Relaxed point defects in KSc2CuSe4 (Cmcm)

Each is one defect in a periodic cell, named by the atoms that it adds and removes. Nearby atoms may have rearranged, and its site needn't be the most stable one. Unless it was free, the lattice is the bulk crystal's, which may come from another functional.

K in place of one Se atom (Cu10K11Sc20Se39, charge +1), loosely relaxed in r2SCAN:
80
Lattice="-9.8523 -6.7503 0 9.8523 -6.7503 0 0 0 13.8545" pbc="T T T"
Sc -0.005 -11.523 0.668
Sc -5.897 -4.877 0.933
Sc -1.98 -4.877 0.928
Sc 1.974 -4.878 0.927
Sc 5.893 -4.876 0.93
Se -1.952 -9.874 1.472
Se 1.95 -9.876 1.472
Se -3.946 -3.127 1.51
Se -0.001 -3.13 1.486
Se 3.944 -3.128 1.509
Se 0 -12.718 3.102
Cu -1.937 -11.288 3.438
Cu 1.933 -11.284 3.443
Se -5.933 -5.881 3.448
Se -1.974 -5.881 3.441
Se 1.974 -5.881 3.439
Se 5.93 -5.885 3.449
Cu 0.001 -4.552 3.43
Cu -3.955 -4.557 3.457
Cu 3.954 -4.558 3.453
K -2.004 -1.605 3.544
K 2.005 -1.605 3.543
K -3.894 -8.331 3.606
K 0 -8.317 3.593
K 3.891 -8.334 3.613
Sc -0.004 -12.149 5.519
Se -3.99 -3.272 5.5
Se 0.002 -3.255 5.464
Se 3.995 -3.273 5.497
Se -1.795 -10.17 5.612
Se 1.795 -10.177 5.616
Sc -5.944 -5.042 6.026
Sc -1.978 -5.001 6.008
Sc 1.976 -4.999 6.005
Sc 5.949 -5.035 6.024
Se -7.909 -6.921 6.806
Se 7.915 -6.906 6.826
Se -0.002 -6.751 6.839
Se -3.939 -6.803 6.91
Se 3.943 -6.809 6.907
Sc -0.004 -1.951 7.829
Sc -5.858 -8.662 7.856
Sc 5.848 -8.663 7.859
Sc -1.949 -8.427 7.903
Sc 1.947 -8.406 7.908
Se -3.791 -10.355 8.443
Se 3.772 -10.355 8.445
Se -1.999 -3.627 8.427
Se 1.991 -3.629 8.426
K 0.043 -11.576 8.514
Cu -0.002 -8.852 9.829
Se -5.903 -7.632 10.337
Se 5.902 -7.634 10.339
Se 0.002 -0.806 10.333
Cu -3.917 -8.932 10.378
Cu 3.915 -8.934 10.38
Se -1.974 -7.55 10.417
Se 1.973 -7.546 10.422
Cu -1.947 -2.184 10.365
Cu 1.95 -2.186 10.363
K -0.002 -5.158 10.501
K -3.969 -5.148 10.478
K 3.969 -5.15 10.475
K -2.127 -11.993 10.823
K 2.134 -11.999 10.863
Se 0.001 -10.127 12.208
Se -1.965 -3.457 12.411
Se 1.968 -3.462 12.409
Se -3.969 -10.154 12.453
Se 3.974 -10.148 12.457
Sc -1.971 -8.403 12.945
Sc 1.973 -8.404 12.948
Sc -5.931 -8.453 12.958
Sc 5.936 -8.447 12.96
Sc 0.004 -1.734 12.952
Se -7.872 -6.662 13.815
Se 7.873 -6.655 13.801
Se -3.954 -6.65 13.833
Se 0 -6.65 13.849
Se 3.957 -6.648 13.832

K in place of one Se atom (Cu10K11Sc20Se39, charge +3), loosely relaxed in r2SCAN:
80
Lattice="-9.8523 -6.7503 0 9.8523 -6.7503 0 0 0 13.8545" pbc="T T T"
Se -7.872 -6.722 0.009
Se 7.872 -6.721 0.002
Sc -0.004 -11.632 0.753
Sc -5.898 -4.926 0.94
Sc -1.97 -4.926 0.897
Sc 1.965 -4.926 0.897
Sc 5.894 -4.926 0.938
Se -1.952 -9.921 1.463
Se 1.948 -9.924 1.462
Se -3.937 -3.188 1.482
Se -0.001 -3.188 1.463
Se 3.936 -3.186 1.482
Se 0 -12.707 3.204
Se -1.975 -5.884 3.448
Se 1.978 -5.884 3.445
Cu 0.001 -4.56 3.447
Cu -1.924 -11.263 3.473
Cu 1.924 -11.263 3.474
K -3.92 -8.311 3.493
K 0.001 -8.288 3.505
K 3.92 -8.314 3.492
Se -5.949 -5.859 3.472
Se 5.951 -5.86 3.472
Cu -3.948 -4.562 3.469
Cu 3.951 -4.56 3.467
K -2.001 -1.589 3.45
K 2.002 -1.589 3.451
Se 0.001 -3.2 5.439
Se -3.98 -3.216 5.469
Se 3.985 -3.218 5.469
Sc -0.001 -12.127 5.618
Se -1.764 -10.08 5.622
Se 1.771 -10.082 5.618
Sc -1.964 -4.915 5.946
Sc 1.967 -4.915 5.942
Sc -5.978 -4.952 5.997
Sc 5.983 -4.952 5.996
Se -7.928 -6.81 6.917
Se -0.001 -6.834 6.904
Se 7.928 -6.804 6.925
Se -4.026 -6.716 6.857
Se 4.029 -6.721 6.859
Sc -2.227 -8.281 7.69
Sc 2.219 -8.277 7.688
Sc -0.003 -1.88 7.849
Sc -5.94 -8.654 7.86
Sc 5.937 -8.657 7.861
Se -3.804 -10.34 8.392
Se 3.789 -10.341 8.393
Se -1.973 -3.622 8.402
Se 1.967 -3.621 8.399
K 0.017 -11.174 8.703
Se -2.022 -7.632 10.244
Se 2.019 -7.631 10.247
Se -5.88 -7.677 10.339
Se 5.879 -7.678 10.34
Cu 1.947 -2.193 10.349
Se 0.001 -0.799 10.336
Cu -3.941 -9.029 10.394
Cu 3.941 -9.029 10.393
K -3.958 -5.175 10.443
K -0.003 -5.196 10.444
K 3.957 -5.176 10.441
Cu -1.946 -2.191 10.351
Cu -0.001 -8.528 10.754
K -7.691 -5.342 10.879
K 7.692 -5.338 10.859
Se -0.001 -10.266 12.281
Se -1.957 -3.504 12.38
Se 1.959 -3.506 12.377
Se -3.987 -10.224 12.454
Se 3.991 -10.22 12.456
Sc -5.949 -8.51 12.961
Sc -2.038 -8.484 12.997
Sc 2.042 -8.483 12.995
Sc 5.954 -8.507 12.962
Sc 0.004 -1.781 12.952
Se -3.948 -6.708 13.816
Se 0.001 -6.733 13.801
Se 3.949 -6.709 13.818

K in place of one Se atom (Cu10K11Sc20Se39, charge +2, atomic moments summing to 0.6 μB), loosely relaxed in r2SCAN:
80
Lattice="-9.8523 -6.7503 0 9.8523 -6.7503 0 0 0 13.8545" pbc="T T T"
Sc -0.005 -11.571 0.724
Sc -5.9 -4.89 0.935
Sc -1.974 -4.883 0.918
Sc 1.968 -4.884 0.916
Sc 5.897 -4.889 0.933
Se -1.949 -9.885 1.462
Se 1.948 -9.887 1.461
Se -3.945 -3.145 1.498
Se -0.001 -3.142 1.479
Se 3.944 -3.145 1.496
Se -0.001 -12.716 3.148
Cu -1.929 -11.275 3.446
Cu 1.924 -11.271 3.45
Se -1.975 -5.884 3.438
Se 1.974 -5.884 3.436
Cu 0 -4.554 3.434
Se -5.944 -5.87 3.454
Se 5.941 -5.874 3.454
Cu -3.952 -4.561 3.453
Cu 3.953 -4.561 3.45
K -2.006 -1.602 3.519
K 2.007 -1.602 3.518
K -3.906 -8.329 3.57
K 0 -8.311 3.551
K 3.904 -8.333 3.577
Se -3.985 -3.262 5.492
Se 3.99 -3.263 5.488
Se 0.001 -3.24 5.456
Sc -0.004 -12.144 5.563
Se -1.782 -10.14 5.617
Se 1.783 -10.146 5.62
Sc -5.957 -5.011 6.012
Sc -1.966 -4.973 5.979
Sc 1.964 -4.97 5.976
Sc 5.961 -5.006 6.009
Se -7.916 -6.885 6.847
Se 7.918 -6.871 6.864
Se -3.965 -6.789 6.878
Se -0.001 -6.774 6.853
Se 3.97 -6.792 6.876
Sc -2.062 -8.371 7.807
Sc 2.059 -8.355 7.807
Sc -0.004 -1.929 7.837
Sc -5.902 -8.676 7.86
Sc 5.895 -8.675 7.862
Se -3.787 -10.36 8.43
Se 3.768 -10.36 8.432
Se -1.986 -3.641 8.42
Se 1.976 -3.643 8.418
K 0.049 -11.43 8.592
Cu 0.001 -8.738 10.303
Se -5.904 -7.645 10.33
Se -2.01 -7.579 10.338
Se 2.008 -7.574 10.34
Se 5.903 -7.646 10.332
Cu -1.939 -2.188 10.346
Cu 1.942 -2.191 10.344
Se 0.003 -0.795 10.328
Cu -3.95 -8.973 10.378
Cu 3.948 -8.973 10.378
K -3.967 -5.152 10.479
K -0.004 -5.184 10.505
K 3.966 -5.153 10.477
K -2.145 -12.026 10.843
K -7.701 -5.285 10.883
Se 0.001 -10.186 12.24
Se -1.963 -3.464 12.398
Se 1.966 -3.468 12.396
Se -3.968 -10.169 12.455
Se 3.974 -10.163 12.458
Sc -5.934 -8.466 12.96
Sc 5.939 -8.46 12.961
Sc -1.989 -8.421 12.952
Sc 1.992 -8.421 12.952
Sc 0.004 -1.744 12.951
Se -7.872 -6.682 13.834
Se -3.944 -6.657 13.81
Se 0 -6.674 13.818
Se 3.946 -6.656 13.811
Se 7.872 -6.675 13.82

K in place of one Sc atom (Cu10K11Sc19Se40, charge -2), relaxed in r2SCAN:
80
Lattice="-9.8523 -6.7503 0 9.8523 -6.7503 0 0 0 13.8545" pbc="T T T"
Se 0 -6.757 0.031
K -0.004 -11.874 0.858
Sc -5.939 -4.957 0.901
Sc -1.991 -5.002 0.877
Sc 1.984 -5.003 0.881
Sc 5.933 -4.959 0.901
Se -0.002 -3.247 1.447
Se -2.18 -9.851 1.52
Se 2.175 -9.85 1.521
Se -3.916 -3.251 1.452
Se 3.911 -3.252 1.454
K -0.001 -8.373 3.345
K -1.955 -1.554 3.401
K 1.952 -1.555 3.401
Cu -1.939 -11.289 3.484
Cu 1.934 -11.29 3.487
K -4.013 -8.287 3.535
K 4.014 -8.284 3.533
Se -5.937 -5.876 3.484
Se -1.97 -5.917 3.467
Se 1.968 -5.918 3.469
Se 5.935 -5.875 3.486
Cu -3.942 -4.566 3.465
Cu -0.001 -4.57 3.464
Cu 3.939 -4.567 3.466
Se -0.002 -12.674 3.754
Se 0.002 -3.197 5.444
Se -1.973 -9.909 5.481
Se 1.98 -9.907 5.481
Se -3.913 -3.207 5.46
Se 3.918 -3.207 5.461
Sc -1.962 -4.965 5.994
Sc 1.963 -4.967 5.995
Sc -5.93 -4.932 6.002
Sc 5.932 -4.932 6.003
Sc 0.003 -11.658 6.068
Se -3.951 -6.731 6.919
Se -0.003 -6.728 6.934
Se 3.951 -6.734 6.923
Se -7.864 -6.729 7.006
Se 7.862 -6.729 7.004
Sc -5.913 -8.525 7.848
Sc 5.912 -8.525 7.848
Sc -0.005 -1.774 7.84
Sc -1.972 -8.515 7.873
Sc 1.967 -8.517 7.874
Se -3.939 -10.28 8.395
Se -0.004 -10.259 8.422
Se 3.932 -10.279 8.394
Se -1.972 -3.536 8.374
Se 1.962 -3.533 8.374
Cu 0 -8.837 10.34
K -0.001 -5.184 10.333
K -1.941 -11.941 10.401
K 1.936 -11.942 10.401
Cu -3.933 -8.934 10.391
Cu 3.932 -8.933 10.391
Se -5.916 -7.619 10.374
Se 5.913 -7.618 10.374
Se -2 -7.549 10.378
Se 2 -7.548 10.377
K -3.975 -5.174 10.356
K 3.974 -5.172 10.357
Cu -1.972 -2.208 10.382
Cu 1.969 -2.209 10.384
Se -0.002 -0.875 10.397
Se 0 -10.162 12.29
Se -1.965 -3.607 12.347
Se 1.965 -3.608 12.348
Se -3.9 -10.337 12.356
Se 3.903 -10.336 12.356
Sc -5.885 -8.6 12.93
Sc 5.889 -8.602 12.93
Sc 0.003 -1.84 12.946
Sc -1.961 -8.568 13.008
Sc 1.966 -8.568 13.006
Se -7.7 -6.94 13.787
Se 7.698 -6.945 13.793
Se -3.93 -6.744 13.818
Se 3.929 -6.745 13.819

K in place of one Sc atom (Cu10K11Sc19Se40, charge -1, atomic moments summing to 0.8 μB), loosely relaxed in r2SCAN:
80
Lattice="-9.8523 -6.7503 0 9.8523 -6.7503 0 0 0 13.8545" pbc="T T T"
Se -0.002 -6.768 0.037
K 0.001 -11.881 0.837
Sc -5.931 -4.976 0.881
Sc -1.982 -5.003 0.879
Sc 1.982 -5.002 0.88
Sc 5.931 -4.98 0.881
Se -3.925 -3.263 1.449
Se -0.001 -3.252 1.445
Se -2.177 -9.869 1.52
Se 2.169 -9.868 1.52
Se 3.923 -3.264 1.452
K 0.002 -8.363 3.34
K -1.952 -1.568 3.388
K 1.953 -1.571 3.391
Cu -1.919 -11.276 3.472
Cu 1.936 -11.288 3.493
K -4.013 -8.286 3.524
K 4.013 -8.28 3.519
Se -5.949 -5.874 3.487
Se -1.976 -5.912 3.469
Se 1.974 -5.91 3.47
Se 5.955 -5.867 3.489
Cu -3.949 -4.567 3.466
Cu -0.002 -4.57 3.466
Cu 3.951 -4.569 3.465
Se 0 -12.657 3.757
Se -0.001 -3.19 5.442
Se -1.97 -9.916 5.481
Se 1.974 -9.907 5.484
Se -3.922 -3.2 5.456
Se 3.921 -3.205 5.46
Sc -1.967 -4.952 5.995
Sc 1.955 -4.953 5.994
Sc -5.931 -4.927 6.022
Sc 5.914 -4.931 6.019
Sc -0.012 -11.662 6.111
Se -3.95 -6.725 6.919
Se -0.002 -6.72 6.933
Se 3.953 -6.726 6.925
Se -7.865 -6.718 7.01
Se 7.868 -6.721 7.001
Sc -5.909 -8.52 7.844
Sc 5.921 -8.527 7.845
Sc 0.003 -1.78 7.844
Sc -1.966 -8.488 7.86
Sc 1.983 -8.5 7.859
Se -3.923 -10.267 8.388
Se 3.933 -10.271 8.393
Se -0.001 -10.233 8.43
Se -1.972 -3.532 8.374
Se 1.972 -3.53 8.371
K -0.001 -5.175 10.329
K 3.976 -5.172 10.345
K 1.936 -11.951 10.397
K -1.938 -11.946 10.39
Cu -3.928 -8.936 10.389
Cu 3.928 -8.932 10.396
Cu -0.017 -8.816 10.354
Se -5.912 -7.629 10.377
Se 1.996 -7.557 10.388
Se 5.907 -7.622 10.374
Se -2.01 -7.543 10.382
K -3.982 -5.172 10.355
Cu -1.981 -2.213 10.39
Cu 1.969 -2.211 10.384
Se -0.006 -0.885 10.401
Se -0.002 -10.149 12.289
Se -1.971 -3.617 12.349
Se 1.966 -3.618 12.346
Se -3.892 -10.341 12.351
Se 3.894 -10.338 12.352
Sc -5.892 -8.616 12.931
Sc 5.887 -8.611 12.932
Sc -0.001 -1.856 12.944
Sc -1.977 -8.561 13.014
Sc 1.972 -8.563 13.021
Se 7.696 -6.95 13.803
Se -7.698 -6.949 13.794
Se 3.928 -6.753 13.833
Se -3.928 -6.749 13.824

Cu in place of one Se atom (Cu11K10Sc20Se39, charge +1), loosely relaxed in r2SCAN:
80
Lattice="-9.8523 -6.7503 0 9.8523 -6.7503 0 0 0 13.8545" pbc="T T T"
Se -3.935 -6.76 0.013
Se -0.002 -6.751 0.031
Se 3.933 -6.761 0.01
Se -7.873 -6.746 0.017
Se 7.867 -6.747 0.015
Sc -0.004 -11.697 0.787
Sc -5.897 -4.959 0.92
Sc -1.972 -4.956 0.936
Sc 1.963 -4.959 0.934
Sc 5.891 -4.959 0.92
Se -1.972 -9.977 1.51
Se 1.969 -9.977 1.509
Se -3.946 -3.21 1.492
Se -0.002 -3.213 1.493
Se 3.94 -3.213 1.492
Se -0.002 -12.69 3.396
Cu -1.943 -11.313 3.526
Cu 1.942 -11.315 3.526
K -3.939 -8.331 3.513
K 0 -8.329 3.471
K 3.937 -8.332 3.523
Se -5.922 -5.875 3.503
Se -1.97 -5.904 3.483
Se 1.969 -5.904 3.481
Se 5.921 -5.876 3.505
Cu -3.936 -4.558 3.488
Cu -0.001 -4.554 3.489
Cu 3.934 -4.558 3.49
K -1.986 -1.587 3.475
K 1.985 -1.587 3.475
Se -3.93 -3.212 5.491
Se 0.002 -3.203 5.488
Se 3.937 -3.211 5.492
Se -1.881 -10.012 5.593
Se 1.881 -10.019 5.589
Sc -0.002 -12.024 5.874
Sc -5.897 -4.957 6.043
Sc -1.94 -4.969 6.014
Sc 1.941 -4.967 6.011
Sc 5.899 -4.955 6.035
Se 0.002 -6.774 6.91
Se -4.018 -6.721 6.925
Se 4.024 -6.723 6.924
Se -7.909 -6.78 6.981
Se 7.908 -6.777 6.989
Cu 0.002 -9.532 7.101
Sc -6.002 -8.591 7.903
Sc 5.995 -8.594 7.897
Sc -2.265 -8.423 7.896
Sc 2.254 -8.403 7.894
Sc -0.003 -1.859 7.924
Se -4.025 -10.322 8.437
Se 4.009 -10.315 8.433
Se -1.951 -3.615 8.456
Se 1.942 -3.615 8.456
Cu -0.006 -8.87 9.39
K -1.891 -11.824 10.271
K 1.888 -11.824 10.273
Cu -3.979 -8.928 10.415
Cu 3.974 -8.925 10.417
Se -1.89 -7.757 10.417
Se 1.883 -7.753 10.415
Se -5.95 -7.585 10.413
Se 5.946 -7.586 10.41
Cu -1.956 -2.2 10.412
Cu 1.953 -2.201 10.411
Se -0.001 -0.838 10.421
K -3.903 -5.26 10.493
K -0.003 -5.255 10.512
K 3.898 -5.263 10.496
Se -3.941 -10.297 12.405
Se -0.001 -10.286 12.386
Se 3.937 -10.298 12.403
Se -1.962 -3.53 12.419
Se 1.96 -3.531 12.418
Sc -1.962 -8.572 13.027
Sc 1.961 -8.576 13.026
Sc -5.917 -8.548 12.963
Sc 5.915 -8.547 12.96
Sc 0.001 -1.776 12.976

Cu in place of one Se atom (Cu11K10Sc20Se39, charge +3), relaxed in r2SCAN:
80
Lattice="-9.8523 -6.7503 0 9.8523 -6.7503 0 0 0 13.8545" pbc="T T T"
Se -7.878 -6.808 0.032
Se -3.932 -6.817 0.037
Se 0 -6.819 0.009
Se 3.932 -6.819 0.039
Se 7.876 -6.807 0.033
Sc -0.004 -11.786 0.814
Sc -5.888 -5.03 0.924
Sc -1.964 -4.997 0.929
Sc 1.958 -4.998 0.928
Sc 5.884 -5.029 0.922
Se -1.976 -10.057 1.478
Se 1.972 -10.059 1.476
Se -3.943 -3.278 1.487
Se -0.001 -3.268 1.497
Se 3.94 -3.278 1.486
K 0.001 -8.272 3.136
Se 0.001 -12.713 3.406
K -3.935 -8.337 3.418
K 3.935 -8.338 3.416
K -1.994 -1.607 3.421
K 1.997 -1.607 3.422
Cu -1.939 -11.323 3.513
Cu 1.939 -11.321 3.515
Se -5.925 -5.884 3.535
Se -1.971 -5.912 3.534
Se 1.973 -5.911 3.533
Se 5.925 -5.886 3.533
Cu -3.93 -4.561 3.522
Cu 0.001 -4.564 3.527
Cu 3.932 -4.56 3.521
Se -3.981 -3.169 5.484
Se 0.004 -3.18 5.491
Se 3.986 -3.17 5.484
Se -1.881 -9.995 5.566
Se 1.892 -9.997 5.564
Sc 0.001 -12.004 5.847
Sc -5.918 -4.961 6.042
Sc 5.921 -4.962 6.039
Sc -2.004 -4.857 5.985
Sc 2.009 -4.859 5.984
Cu 0.008 -8.87 6.284
Se -4.035 -6.686 6.947
Se 4.036 -6.687 6.949
Se -7.912 -6.74 7.011
Se 7.913 -6.737 7.016
Se 0.001 -6.755 7.166
Sc -6.014 -8.603 7.923
Sc 6.005 -8.603 7.92
Sc -2.314 -8.321 7.858
Sc 2.315 -8.315 7.859
Sc -0.002 -1.842 7.933
Se -3.957 -10.296 8.414
Se 3.945 -10.297 8.417
Se -1.951 -3.621 8.444
Se 1.942 -3.623 8.444
K -1.966 -11.929 10.345
K 1.965 -11.929 10.356
Cu -4.009 -8.998 10.443
Cu 4.01 -8.999 10.446
Se -2.008 -7.695 10.376
Se 2.009 -7.691 10.38
Se -5.953 -7.633 10.424
Se 5.952 -7.634 10.424
Cu -1.94 -2.236 10.412
Cu 1.94 -2.238 10.41
Se 0 -0.867 10.436
K -0.002 -5.252 10.497
K -3.947 -5.235 10.454
K 3.946 -5.234 10.453
Cu 0.002 -8.73 10.726
Se -3.946 -10.353 12.41
Se -0.001 -10.364 12.368
Se 3.949 -10.352 12.411
Se -1.965 -3.586 12.41
Se 1.968 -3.585 12.41
Sc -5.926 -8.601 12.978
Sc -2.021 -8.618 13.036
Sc 2.026 -8.618 13.036
Sc 5.932 -8.6 12.977
Sc 0.002 -1.846 12.984

Cu in place of one Se atom (Cu11K10Sc20Se39, charge -1), relaxed in r2SCAN:
80
Lattice="-9.8523 -6.7503 0 9.8523 -6.7503 0 0 0 13.8545" pbc="T T T"
Se -7.873 -6.76 0.028
Se -3.929 -6.776 0.023
Se 0 -6.769 0.038
Se 3.933 -6.775 0.017
Se 7.871 -6.765 0.033
Sc -0.005 -11.716 0.813
Sc -5.902 -4.979 0.932
Sc -1.974 -4.969 0.946
Sc 1.969 -4.972 0.944
Sc 5.899 -4.974 0.935
Se -1.971 -9.974 1.522
Se 1.971 -9.977 1.52
Se -3.946 -3.211 1.494
Se 0.001 -3.213 1.491
Se 3.943 -3.211 1.494
Se 0 -12.689 3.418
Cu -1.949 -11.318 3.541
Cu 1.948 -11.319 3.542
K -3.938 -8.333 3.524
K 0.001 -8.327 3.491
K 3.939 -8.338 3.531
Se -5.919 -5.882 3.51
Se -1.969 -5.902 3.496
Se 1.974 -5.903 3.494
Se 5.92 -5.885 3.512
Cu -3.932 -4.557 3.492
Cu 0.001 -4.557 3.488
Cu 3.934 -4.558 3.491
K -1.979 -1.595 3.487
K 1.982 -1.594 3.49
Se -3.94 -3.205 5.489
Se 0.008 -3.211 5.487
Se 3.951 -3.198 5.484
Se -1.903 -9.972 5.575
Se 1.901 -9.981 5.575
Sc -0.007 -12.022 5.927
Sc -5.941 -4.989 6.096
Sc -1.96 -4.959 6.072
Sc 1.987 -4.968 6.074
Sc 5.943 -4.992 6.093
Se -0.001 -6.788 6.932
Se -4.007 -6.717 6.938
Se 4.014 -6.719 6.934
Se -7.899 -6.781 6.984
Se 7.904 -6.773 6.998
Cu 0.007 -9.513 7.063
Sc -6.022 -8.571 7.858
Sc 6.011 -8.561 7.857
Sc -2.296 -8.444 7.872
Sc 2.292 -8.429 7.876
Sc -0.011 -1.825 7.86
Se -4.035 -10.344 8.46
Se 4.029 -10.341 8.454
Se -1.947 -3.629 8.471
Se 1.943 -3.629 8.472
Cu -0.006 -8.836 9.344
K -1.886 -11.824 10.257
K 1.886 -11.823 10.26
Cu -3.975 -8.937 10.433
Cu 3.968 -8.935 10.43
Se -1.886 -7.77 10.42
Se 1.878 -7.766 10.42
Se -5.944 -7.589 10.423
Se 5.944 -7.592 10.425
Cu -1.956 -2.201 10.417
Cu 1.957 -2.199 10.416
Se 0 -0.837 10.425
K -3.895 -5.27 10.472
K -0.003 -5.26 10.479
K 3.895 -5.275 10.481
Se -3.938 -10.328 12.409
Se 0 -10.315 12.4
Se 3.94 -10.325 12.407
Se -1.958 -3.553 12.415
Se 1.96 -3.554 12.414
Sc -5.917 -8.558 12.956
Sc -1.965 -8.588 13.025
Sc 1.966 -8.592 13.026
Sc 5.924 -8.554 12.958
Sc 0.005 -1.78 12.962

Cu in place of one Se atom (Cu11K10Sc20Se39, charge +2, atomic moments summing to 0.6 μB), loosely relaxed in r2SCAN:
80
Lattice="-9.8523 -6.7503 0 9.8523 -6.7503 0 0 0 13.8545" pbc="T T T"
Se -7.873 -6.761 0.031
Se -3.928 -6.773 0.018
Se -0.001 -6.775 0.031
Se 3.926 -6.774 0.016
Se 7.867 -6.762 0.029
Sc -0.005 -11.71 0.774
Sc -5.886 -4.982 0.92
Sc -1.965 -4.965 0.945
Sc 1.957 -4.968 0.944
Sc 5.881 -4.982 0.919
Se -1.983 -10.001 1.505
Se 1.979 -10.002 1.504
Se -3.939 -3.23 1.495
Se -0.002 -3.226 1.508
Se 3.934 -3.233 1.497
Se -0.001 -12.678 3.421
K 0 -8.326 3.363
Cu -1.949 -11.31 3.531
Cu 1.947 -11.311 3.533
K -3.952 -8.33 3.467
K 3.949 -8.332 3.472
Se -5.92 -5.873 3.512
Se -1.968 -5.91 3.519
Se 1.966 -5.91 3.517
Se 5.919 -5.875 3.514
Cu -3.923 -4.553 3.507
Cu -0.002 -4.552 3.517
Cu 3.922 -4.554 3.508
K -1.978 -1.587 3.471
K 1.978 -1.588 3.472
Se -3.942 -3.194 5.497
Se 0.002 -3.22 5.52
Se 3.948 -3.195 5.498
Se -1.895 -9.986 5.588
Se 1.898 -9.99 5.587
Sc -0.001 -12.001 5.87
Sc -5.905 -4.969 6.029
Sc 5.909 -4.966 6.025
Sc -1.99 -4.931 6.013
Sc 1.99 -4.929 6.01
Cu 0.004 -9.239 6.832
Se -4.05 -6.722 6.919
Se 4.057 -6.725 6.916
Se -7.922 -6.76 6.994
Se 0.003 -6.8 7.04
Se 7.921 -6.756 7.003
Sc -6.047 -8.599 7.926
Sc 6.041 -8.601 7.921
Sc -2.404 -8.445 7.869
Sc 2.395 -8.429 7.87
Sc -0.003 -1.854 7.944
Se -4.067 -10.372 8.427
Se 4.053 -10.367 8.422
Se -1.938 -3.633 8.468
Se 1.93 -3.634 8.468
Cu -0.009 -8.384 9.159
K -1.912 -11.839 10.325
K 1.904 -11.835 10.324
Cu -4.03 -8.999 10.401
Cu 4.021 -8.998 10.401
Se -1.941 -7.805 10.384
Se 1.93 -7.805 10.383
Se -5.957 -7.598 10.42
Se 5.95 -7.601 10.417
Cu -1.949 -2.209 10.418
Cu 1.946 -2.211 10.417
Se -0.001 -0.838 10.433
K -3.888 -5.283 10.526
K 3.882 -5.286 10.529
K -0.004 -5.268 10.57
Se -3.951 -10.317 12.417
Se -0.001 -10.282 12.392
Se 3.948 -10.317 12.415
Se -1.962 -3.535 12.431
Se 1.96 -3.536 12.431
Sc -5.918 -8.559 12.978
Sc -1.969 -8.594 13.038
Sc 1.97 -8.596 13.039
Sc 5.917 -8.56 12.975
Sc 0.001 -1.787 12.993

Cu in place of one Sc atom (Cu11K10Sc19Se40, charge -2), loosely relaxed in r2SCAN:
80
Lattice="-9.8523 -6.7503 0 9.8523 -6.7503 0 0 0 13.8545" pbc="T T T"
Sc -2.01 -5.016 0.842
Sc 1.995 -5.016 0.839
Sc -6.02 -5.019 0.862
Sc 6.013 -5.023 0.858
Se -3.975 -3.294 1.42
Se -0.007 -3.284 1.421
Se 3.968 -3.298 1.416
Se -2.02 -9.956 1.452
Se 2.023 -9.946 1.458
Cu 0.006 -11.091 1.944
K -1.979 -1.596 3.313
K 1.978 -1.595 3.302
K -3.947 -8.335 3.399
K -0.002 -8.299 3.444
K 3.952 -8.332 3.411
Cu -1.968 -11.33 3.522
Cu 1.97 -11.333 3.524
Se -5.921 -5.912 3.473
Se -1.982 -5.899 3.454
Se 1.979 -5.9 3.452
Se 5.921 -5.91 3.472
Cu -3.953 -4.564 3.463
Cu -0.001 -4.571 3.464
Cu 3.952 -4.565 3.462
Se 0 -12.743 3.686
Se -3.934 -3.185 5.437
Se 0.003 -3.177 5.425
Se 3.94 -3.186 5.433
Se -1.971 -9.92 5.466
Se 1.974 -9.925 5.47
Sc -0.004 -11.697 6.041
Sc -5.916 -4.944 5.993
Sc -1.969 -4.94 5.977
Sc 1.97 -4.942 5.974
Sc 5.923 -4.942 5.989
Se -3.938 -6.73 6.918
Se -0.004 -6.725 6.908
Se 3.941 -6.728 6.915
Se -7.867 -6.724 6.995
Se 7.862 -6.734 6.996
Sc -5.907 -8.519 7.843
Sc 5.902 -8.519 7.841
Sc -0.001 -1.767 7.84
Sc -1.966 -8.519 7.856
Sc 1.958 -8.519 7.855
Se -3.939 -10.28 8.378
Se -0.005 -10.266 8.398
Se 3.93 -10.276 8.379
Se -1.974 -3.525 8.361
Se 1.968 -3.527 8.361
K -0.002 -5.175 10.342
K -1.946 -11.942 10.417
K 1.94 -11.944 10.412
Cu 0.002 -8.953 10.422
Cu -3.924 -8.942 10.379
Cu 3.924 -8.936 10.383
Se -5.903 -7.611 10.37
Se -1.971 -7.583 10.362
Se 1.97 -7.579 10.362
Se 5.902 -7.608 10.367
K -3.953 -5.172 10.358
K 3.95 -5.169 10.364
Cu -1.983 -2.194 10.37
Cu 1.98 -2.194 10.369
Se -0.002 -0.871 10.385
Se 3.919 -10.326 12.348
Se -1.959 -3.577 12.347
Se 1.957 -3.575 12.349
Se -3.919 -10.327 12.352
Se 0.003 -10.271 12.373
Sc -5.92 -8.571 12.942
Sc -1.923 -8.602 12.935
Sc 1.93 -8.601 12.931
Sc 5.922 -8.575 12.938
Sc -0.001 -1.756 12.983
Se -7.789 -6.888 13.821
Se 7.783 -6.892 13.821
Se -3.933 -6.788 13.841
Se 3.929 -6.787 13.833
Se 0 -6.767 13.853
